Relaxed crystal structures

SmInO3 (Pnma), relaxed in r2SCAN:
{"group": "Pnma", "cell": {"a": 5.9, "b": 8.134, "c": 5.577}, "sites": [["Sm", "4c", 0.0638, 0.25, 0.4792], ["In", "4a", 0, 0, 0], ["O", "4c", 0.4433, 0.25, 0.6305], ["O", "8d", 0.193, 0.5675, 0.6893]]}

DyGaO3 (Pnma), relaxed in r2SCAN:
{"group": "Pnma", "cell": {"a": 5.532, "b": 7.559, "c": 5.251}, "sites": [["Dy", "4c", 0.0668, 0.25, 0.4816], ["Ga", "4a", 0, 0, 0], ["O", "4c", 0.465, 0.25, 0.6069], ["O", "8d", 0.1968, 0.555, 0.6952]]}

SrPbO3 (Pnma), relaxed in r2SCAN:
{"group": "Pnma", "cell": {"a": 6.019, "b": 8.361, "c": 5.879}, "sites": [["Sr", "4c", 0.0495, 0.25, 0.4872], ["Pb", "4a", 0, 0, 0], ["O", "4c", 0.4632, 0.25, 0.5979], ["O", "8d", 0.2046, 0.5516, 0.7014]]}

LaScO3 (Pnma), relaxed in PBE0:
{"group": "Pnma", "cell": {"a": 5.79, "b": 8.085, "c": 5.661}, "sites": [["La", "4c", 0.045, 0.25, 0.4883], ["Sc", "4a", 0, 0, 0], ["O", "4c", 0.4661, 0.25, 0.5995], ["O", "8d", 0.2043, 0.5531, 0.7044]]}
